Relaxed structures: P4/nmm SnO(001) on Pa-3 PtAs2(100)

5 cells of SnO(001) on 2 of PtAs2(100), with [2-10] along [011]; the film is strained by −0.1% and −0.1% in the plane and +0.5% along its normal. The learned potential PET-MAD placed the film on the substrate, for up to three pairs of terminations. DFT then relaxed up to 6 Å on each side of the interface, with the rest of the substrate held and the rest of the film rigid, and the same atoms of each slab alone.

The interface (64 As, 50 O, 32 Pt and 50 Sn atoms), relaxed in r2SCAN+rVV10:
196
Lattice="5.9958 5.9958 0 -5.9958 5.9958 0 0 0 60.48" pbc="T T F"
As -0.77 0.824 7.259
As -2.232 3.82 7.258
As 3.763 3.82 7.258
As -0.77 6.82 7.259
Pt -0.061 3.022 8.038
Pt -2.938 6.016 8.039
Pt 3.057 6.016 8.039
Pt -0.061 9.018 8.038
As 2.292 2.333 8.496
As -5.292 5.333 8.495
As 0.703 5.333 8.495
As 2.292 8.329 8.496
As -0.705 2.29 10.249
As -0.705 8.286 10.249
As -2.296 5.289 10.254
As 3.699 5.289 10.254
Pt 2.99 2.991 10.9
Pt -5.99 5.99 10.901
Pt 0.006 5.99 10.901
Pt 2.99 8.987 10.9
As 0.707 3.704 11.588
As -3.709 6.702 11.591
As 2.287 6.702 11.591
As 0.707 9.699 11.588
As -0.697 0.697 13.2
As -2.301 3.695 13.2
As 3.695 3.695 13.2
As -0.697 6.693 13.2
Pt 0 2.998 13.897
Pt -2.998 5.996 13.897
Pt 2.998 5.996 13.897
Pt 0 8.994 13.897
As 2.301 2.301 14.594
As -5.299 5.299 14.594
As 0.697 5.299 14.594
As 2.301 8.296 14.594
As -0.697 2.301 16.198
As -2.301 5.299 16.198
As 3.695 5.299 16.198
As -0.697 8.296 16.198
Pt 0 0 16.895
Pt -2.998 2.998 16.895
Pt 2.998 2.998 16.895
Pt 0 5.996 16.895
As 0.697 3.695 17.592
As -3.695 6.693 17.592
As 2.301 6.693 17.592
As 0.697 9.691 17.592
As -0.697 0.697 19.196
As -2.301 3.695 19.196
As 3.695 3.695 19.196
As -0.697 6.693 19.196
Pt 0 2.998 19.893
Pt -2.998 5.996 19.893
Pt 2.998 5.996 19.893
Pt 0 8.994 19.893
As 2.301 2.301 20.59
As -5.299 5.299 20.59
As 0.697 5.299 20.59
As 2.301 8.296 20.59
As -0.697 2.301 22.194
As -2.301 5.299 22.194
As 3.695 5.299 22.194
As -0.697 8.296 22.194
Pt 0 0 22.891
Pt -2.998 2.998 22.891
Pt 2.998 2.998 22.891
Pt 0 5.996 22.891
As 0.697 3.695 23.588
As -3.695 6.693 23.588
As 2.301 6.693 23.588
As 0.697 9.691 23.588
As -0.695 0.703 25.189
As -2.315 3.708 25.18
As 3.701 3.724 25.196
As -0.7 6.707 25.199
Pt -0.003 3.026 25.876
Pt -2.99 6.012 25.904
Pt 2.986 6.018 25.884
Pt -0.003 8.996 25.868
As 2.318 2.338 26.568
As 0.682 5.327 26.601
As 2.28 8.296 26.551
As 0.701 11.274 26.555
As -0.732 2.378 28.134
As 3.646 5.418 28.238
As -2.285 5.303 28.262
As -0.681 8.329 28.276
Pt -0.062 0.108 28.824
Pt -3.002 3.047 28.812
Pt 3.016 3.116 28.892
Pt -0.007 5.979 28.934
As -3.784 6.853 29.369
As 0.779 9.877 29.451
As 0.683 3.654 29.588
As 2.237 6.825 29.665
Sn -1.353 1.642 30.977
Sn 3.4 4.101 31.543
Sn -0.324 5.462 31.644
Sn -3.87 6.592 31.927
Sn 0.955 8.825 31.854
O 1.567 4.792 32.511
O 3.985 5.778 32.706
O -0.86 3.807 32.808
O -4.459 4.753 32.756
O -3.238 8.446 32.782
O -0.813 9.466 32.832
O 0.441 1.191 32.906
O -2.134 6.056 32.866
O 0.292 7.06 32.939
O 2.626 8.342 32.962
Sn 0.878 3.097 33.852
Sn 2.255 6.442 33.867
Sn -0.31 11.378 33.924
Sn -2.62 4.089 33.964
Sn -1.477 7.794 34.049
Sn -1.461 1.766 36.471
Sn 3.336 4.165 36.471
Sn -0.261 5.364 36.471
Sn -3.859 6.563 36.471
Sn 0.938 8.961 36.471
O 0.339 1.167 37.626
O -0.861 3.564 37.625
O -4.458 4.763 37.625
O 1.538 4.764 37.626
O -2.06 5.963 37.626
O 3.936 5.962 37.625
O 0.338 7.161 37.625
O -3.259 8.36 37.625
O 2.737 8.362 37.626
O -0.861 9.561 37.626
Sn 0.938 2.965 38.78
Sn -2.659 4.164 38.78
Sn 2.138 6.562 38.78
Sn -1.46 7.762 38.78
Sn -0.261 11.359 38.78
Sn -1.461 1.766 41.266
Sn 3.336 4.165 41.266
Sn -0.261 5.364 41.266
Sn -3.859 6.563 41.266
Sn 0.938 8.961 41.266
O 0.339 1.167 42.421
O -0.861 3.564 42.42
O -4.458 4.763 42.42
O 1.538 4.764 42.421
O -2.06 5.963 42.421
O 3.936 5.962 42.42
O 0.338 7.161 42.42
O -3.259 8.36 42.42
O 2.737 8.362 42.421
O -0.861 9.561 42.421
Sn 0.938 2.965 43.575
Sn -2.659 4.164 43.575
Sn 2.138 6.562 43.575
Sn -1.46 7.762 43.575
Sn -0.261 11.359 43.575
Sn -1.461 1.766 46.062
Sn 3.336 4.165 46.062
Sn -0.261 5.364 46.062
Sn -3.859 6.563 46.062
Sn 0.938 8.961 46.062
O 0.339 1.167 47.216
O -0.861 3.564 47.215
O -4.458 4.763 47.215
O 1.538 4.764 47.216
O -2.06 5.963 47.216
O 3.936 5.962 47.215
O 0.338 7.161 47.215
O -3.259 8.36 47.215
O 2.737 8.362 47.216
O -0.861 9.561 47.216
Sn 0.938 2.965 48.37
Sn -2.659 4.164 48.37
Sn 2.138 6.562 48.37
Sn -1.46 7.762 48.37
Sn -0.261 11.359 48.37
Sn -1.466 1.775 50.948
Sn 3.33 4.173 50.948
Sn -0.267 5.372 50.948
Sn -3.864 6.571 50.948
Sn 0.932 8.97 50.948
O 0.332 1.175 52.104
O -0.866 3.572 52.103
O -4.463 4.772 52.103
O 1.531 4.772 52.104
O -2.067 5.972 52.104
O 3.931 5.971 52.103
O 0.333 7.17 52.103
O -3.264 8.369 52.103
O 2.73 8.37 52.104
O -0.868 9.569 52.104
Sn 0.934 2.973 53.267
Sn -2.664 4.172 53.267
Sn 2.133 6.571 53.267
Sn -1.465 7.77 53.267
Sn -0.265 11.367 53.267

The strained slab of P4/nmm SnO(001) alone (50 O and 50 Sn atoms), relaxed in r2SCAN+rVV10:
100
Lattice="5.9958 5.9958 0 -5.9958 5.9958 0 0 0 35.84" pbc="T T F"
Sn -1.46 1.881 7.116
Sn 3.336 4.28 7.115
Sn -0.261 5.479 7.117
Sn -3.859 6.679 7.116
Sn 0.938 9.077 7.116
O 0.338 1.282 8.276
O -0.861 3.679 8.275
O -4.458 4.88 8.275
O 1.538 4.879 8.276
O -2.061 6.078 8.276
O 3.936 6.078 8.275
O 0.339 7.278 8.275
O -3.259 8.477 8.275
O 2.737 8.476 8.276
O -0.861 9.676 8.276
Sn 0.938 3.08 9.43
Sn -2.659 4.279 9.43
Sn 2.137 6.677 9.43
Sn -1.46 7.877 9.429
Sn -0.261 11.474 9.43
Sn -1.457 1.877 11.971
Sn 3.34 4.275 11.971
Sn -0.258 5.474 11.971
Sn -3.855 6.674 11.971
Sn 0.941 9.072 11.971
O 0.342 1.278 13.126
O -0.857 3.675 13.125
O -4.455 4.874 13.125
O 1.542 4.875 13.126
O -2.056 6.074 13.126
O 3.94 6.073 13.125
O 0.342 7.272 13.125
O -3.255 8.471 13.125
O 2.741 8.472 13.126
O -0.857 9.671 13.126
Sn 0.942 3.076 14.279
Sn -2.655 4.275 14.279
Sn 2.141 6.673 14.279
Sn -1.456 7.872 14.279
Sn -0.257 11.47 14.279
Sn -1.457 1.877 16.766
Sn 3.34 4.275 16.766
Sn -0.258 5.474 16.766
Sn -3.855 6.674 16.766
Sn 0.941 9.072 16.766
O 0.342 1.278 17.921
O -0.857 3.675 17.92
O -4.455 4.874 17.92
O 1.542 4.875 17.921
O -2.056 6.074 17.921
O 3.94 6.073 17.92
O 0.342 7.272 17.92
O -3.255 8.471 17.92
O 2.741 8.472 17.921
O -0.857 9.671 17.921
Sn 0.942 3.076 19.074
Sn -2.655 4.275 19.074
Sn 2.141 6.673 19.074
Sn -1.456 7.872 19.074
Sn -0.257 11.47 19.074
Sn -1.457 1.877 21.561
Sn 3.34 4.275 21.561
Sn -0.258 5.474 21.561
Sn -3.855 6.674 21.561
Sn 0.941 9.072 21.561
O 0.342 1.278 22.716
O -0.857 3.675 22.715
O -4.455 4.874 22.715
O 1.542 4.875 22.716
O -2.056 6.074 22.716
O 3.94 6.073 22.715
O 0.342 7.272 22.715
O -3.255 8.471 22.715
O 2.741 8.472 22.716
O -0.857 9.671 22.716
Sn 0.942 3.076 23.869
Sn -2.655 4.275 23.869
Sn 2.141 6.673 23.869
Sn -1.456 7.872 23.869
Sn -0.257 11.47 23.869
Sn -1.462 1.886 26.447
Sn 3.334 4.284 26.447
Sn -0.263 5.483 26.447
Sn -3.861 6.682 26.447
Sn 0.936 9.081 26.447
O 0.335 1.286 27.604
O -0.862 3.683 27.603
O -4.46 4.883 27.603
O 1.535 4.883 27.604
O -2.063 6.083 27.604
O 3.934 6.082 27.603
O 0.337 7.281 27.603
O -3.261 8.48 27.603
O 2.734 8.481 27.604
O -0.864 9.68 27.604
Sn 0.937 3.084 28.767
Sn -2.66 4.283 28.767
Sn 2.136 6.682 28.767
Sn -1.461 7.881 28.767
Sn -0.262 11.478 28.767
